Relaxed surfaces of AlTiNbO6 (P42nm)

Miller indices refer to the conventional cell with roughly a = 4.6 Å, c = 8.9 Å. A slab's termination, or an adsorbate's site, needn't be the most stable one. Unless it was free, the lattice is the bulk crystal's, which may come from another functional.

A (110) slab (8 Al, 8 Nb, 48 O and 8 Ti atoms), relaxed in r2SCAN with the first 30 atoms held:
72
Lattice="6.4751 0 0 0 8.8598 0 0 0 27.09" pbc="T T F"
Al 0 0.004 11.926
O 1.238 1.443 11.926
O 5.237 1.443 11.926
Nb 3.238 1.475 11.926
Ti 0 2.934 11.926
O 1.299 4.424 11.926
Al 3.238 4.433 11.926
O 5.176 4.424 11.926
Nb 0 5.905 11.926
O 1.265 7.432 11.926
Ti 3.238 7.364 11.926
O 5.21 7.432 11.926
O 3.238 3.002 13.191
O 3.238 5.873 13.165
O 3.238 8.854 13.225
O 0 3.002 13.899
O 0 5.873 13.925
O 0 8.854 13.865
Al 3.238 0.004 15.164
O 1.999 1.443 15.164
O 4.476 1.443 15.164
Nb 0 1.475 15.164
Ti 3.238 2.934 15.164
Al 0 4.433 15.164
O 1.939 4.424 15.164
O 4.536 4.424 15.164
Nb 3.238 5.905 15.164
Ti 0 7.364 15.164
O 1.973 7.432 15.164
O 4.502 7.432 15.164
O 0 8.812 7.354
O 0 2.964 7.537
O 0 5.849 7.506
Nb 0 1.408 8.512
O 2.064 1.414 8.548
O 4.412 1.414 8.548
O 2 4.407 8.512
O 4.475 4.407 8.512
Ti 0 7.292 8.461
O 2.043 7.418 8.51
O 4.432 7.418 8.51
Al 0 4.401 8.656
Ti 3.238 2.893 8.806
Nb 3.238 5.893 8.798
Al 3.238 8.848 8.811
O 0 0.031 9.998
O 0 3.023 10.027
O 0 5.841 9.97
O 3.238 3.026 10.626
O 3.238 8.829 10.629
O 3.238 5.839 10.657
O 0 5.839 16.433
O 0 3.026 16.463
O 0 8.829 16.461
O 3.238 0.031 17.092
O 3.238 3.023 17.063
O 3.238 5.841 17.12
Ti 0 2.893 18.284
Nb 0 5.893 18.292
Al 0 8.848 18.279
Al 3.238 4.401 18.434
O 1.174 1.414 18.542
O 5.301 1.414 18.542
Nb 3.238 1.408 18.578
O 1.238 4.407 18.578
O 5.237 4.407 18.578
Ti 3.238 7.292 18.629
O 1.195 7.418 18.58
O 5.28 7.418 18.58
O 3.238 2.964 19.553
O 3.238 5.849 19.584
O 3.238 8.812 19.736

A (100) slab (6 Al, 6 Nb, 36 O and 6 Ti atoms), relaxed in r2SCAN with the first 22 atoms held:
54
Lattice="4.5786 0 0 0 8.8598 0 0 0 28.063" pbc="T T F"
O 3.184 3.002 11.492
O 3.208 8.854 11.516
O 0.876 1.443 12.011
O 0.918 4.424 11.969
O 0.894 7.432 11.993
Al 0 0.004 12.887
Ti 0 2.934 12.887
Nb 0 5.905 12.887
O 3.703 1.443 13.763
O 3.66 4.424 13.805
O 3.684 7.432 13.781
O 1.395 3.002 14.282
O 1.414 5.873 14.3
O 1.371 8.854 14.258
Nb 2.289 1.475 15.176
Al 2.289 4.433 15.176
Ti 2.289 7.364 15.176
O 3.184 3.002 16.07
O 3.165 5.873 16.052
O 3.208 8.854 16.094
O 0.918 4.424 16.547
O 0.894 7.432 16.571
O 0.628 4.399 7.265
O 0.642 1.434 7.431
O 0.527 7.421 7.38
Ti 0.148 2.88 8.284
Nb 0.124 5.874 8.313
Al 0.051 8.858 8.415
O 3.56 1.405 9.134
O 3.507 4.456 9.122
O 3.53 7.451 9.172
O 1.354 3.004 9.698
O 1.362 5.863 9.709
O 1.313 8.85 9.742
Nb 2.315 1.475 10.603
Al 2.318 4.433 10.559
Ti 2.353 7.382 10.606
O 3.155 5.864 11.456
O 0.866 1.434 16.607
Al 0.029 0.003 17.504
Ti 0.063 2.952 17.458
Nb 0.026 5.905 17.46
O 3.602 4.42 18.321
O 3.652 1.433 18.354
O 3.644 7.434 18.365
O 1.218 0.027 18.941
O 1.241 3.021 18.891
O 1.271 5.835 18.929
Al 2.34 4.428 19.648
Nb 2.413 1.444 19.75
Ti 2.437 7.31 19.779
O 2.931 5.864 20.632
O 2.816 2.991 20.683
O 2.917 8.829 20.798

A (101) slab (6 Al, 6 Nb, 36 O and 6 Ti atoms), relaxed in r2SCAN with the first 18 atoms held:
54
Lattice="4.5786 0 0 0 9.9729 0 0 0 25.9062" pbc="T T F"
O 0.918 0.148 11.458
O 1.371 5.134 11.458
Ti 2.289 3.389 11.59
Ti 0 8.376 11.59
O 3.165 1.662 11.683
O 3.703 6.649 11.683
O 0.894 2.809 12.86
O 1.395 7.795 12.86
Nb 0 1.041 12.953
Nb 2.289 6.028 12.953
O 3.208 4.291 13.089
O 3.66 9.277 13.089
O 1.414 0.364 14.195
O 0.876 5.351 14.195
Al 0 3.67 14.312
Al 2.289 8.657 14.312
O 3.684 1.988 14.449
O 3.184 6.974 14.449
O 0.54 1.902 7.354
O 3.46 4.034 7.369
O 1.75 6.889 7.354
O 3.408 9.021 7.369
Ti 4.372 0.368 8.055
Ti 2.496 5.355 8.055
Nb 0.014 3.107 8.74
Nb 2.276 8.093 8.74
O 0.976 4.835 8.897
O 1.313 9.821 8.897
O 3.414 1.526 9.101
O 3.454 6.512 9.101
O 1.296 2.456 10.085
O 0.993 7.442 10.085
O 3.541 4.131 10.168
O 3.327 9.117 10.168
Al 2.238 0.764 10.348
Al 0.052 5.751 10.348
O 1.298 3.032 15.608
O 0.992 8.019 15.608
Ti 2.381 1.183 15.688
O 3.626 4.566 15.722
Ti 4.486 6.169 15.688
O 3.242 9.552 15.722
O 1.062 0.576 16.88
O 1.227 5.563 16.88
O 3.268 2.188 17.118
O 3.6 7.174 17.118
Nb 2.121 3.775 17.299
Nb 0.168 8.762 17.299
Al 0.045 1.508 17.993
Al 2.244 6.495 17.993
O 0.974 2.887 18.473
O 1.315 7.874 18.473
O 2.866 4.958 18.567
O 4.002 9.945 18.567

A (210) slab (10 Al, 10 Nb, 60 O and 10 Ti atoms), relaxed in r2SCAN with the first 36 atoms held:
90
Lattice="8.8598 0 0 0 10.238 0 0 0 25.6369" pbc="T T F"
Nb 1.475 1.024 10.872
Al 4.433 1.024 10.872
Ti 7.364 1.024 10.872
O 1.443 2.92 11.504
O 4.424 2.863 11.485
O 7.432 2.895 11.496
O 3.002 7.567 11.72
O 5.873 7.558 11.745
O 8.854 7.577 11.688
Al 0.004 4.095 11.896
Ti 2.934 4.095 11.896
Nb 5.905 4.095 11.896
O 5.873 0.632 12.047
O 3.002 0.624 12.072
O 8.854 0.613 12.104
O 1.443 5.27 12.287
O 4.424 5.327 12.307
O 7.432 5.295 12.296
Nb 1.475 7.167 12.92
Al 4.433 7.167 12.92
Ti 7.364 7.167 12.92
O 4.424 9.006 13.533
O 7.432 9.038 13.544
O 1.443 9.063 13.552
O 8.854 3.482 13.735
O 3.002 3.471 13.768
O 5.873 3.463 13.792
Al 0.004 0 13.943
Ti 2.934 0 13.943
Nb 5.905 0 13.943
O 3.002 6.767 14.119
O 5.873 6.775 14.095
O 8.854 6.756 14.152
O 1.443 1.175 14.335
O 7.432 1.2 14.343
O 4.424 1.232 14.354
O 4.387 0.949 7.115
O 7.421 1.029 7.218
O 1.423 0.953 7.338
O 8.825 5.609 7.601
O 2.977 5.512 7.746
O 5.853 5.554 7.734
Ti 2.858 1.836 7.816
Nb 5.878 1.867 7.828
Al 8.84 1.999 7.885
O 1.394 3.221 8.005
O 7.413 3.267 8.034
O 4.461 3.253 8.065
Nb 1.426 5.084 8.629
Ti 7.299 5.095 8.581
Al 4.415 4.968 8.735
O 4.373 7.152 9.268
O 7.452 7.196 9.314
O 1.43 7.176 9.366
O 3.005 1.372 9.648
O 5.86 1.372 9.666
O 8.83 1.435 9.656
Ti 2.889 8.1 9.937
Nb 5.896 8.073 9.926
Al 8.858 8.199 9.955
O 0.04 4.738 10.089
O 3.028 4.721 10.093
O 5.846 4.791 10.066
O 1.415 9.4 10.147
O 7.416 9.426 10.147
O 4.466 9.456 10.157
Al 4.413 2.986 14.965
Ti 7.311 2.95 15.129
Nb 1.446 2.97 15.087
O 3.01 9.558 15.735
O 4.379 4.944 15.769
O 7.451 5.032 15.819
O 1.423 5.067 15.776
Ti 2.905 6.12 15.842
Nb 5.898 6.091 15.839
O 0.043 9.647 15.756
O 5.839 9.565 15.794
Al 8.854 6.234 15.902
O 2.973 2.724 16.107
O 5.863 2.735 16.107
O 8.83 2.69 16.225
O 1.401 7.253 16.644
O 4.436 7.258 16.597
O 7.406 7.271 16.617
Al 4.415 9.103 16.959
Nb 1.435 9.13 17.098
Ti 7.276 9.114 17.144
O 5.846 9.134 18.13
O 2.983 9.257 18.098
O 8.812 9.269 18.241
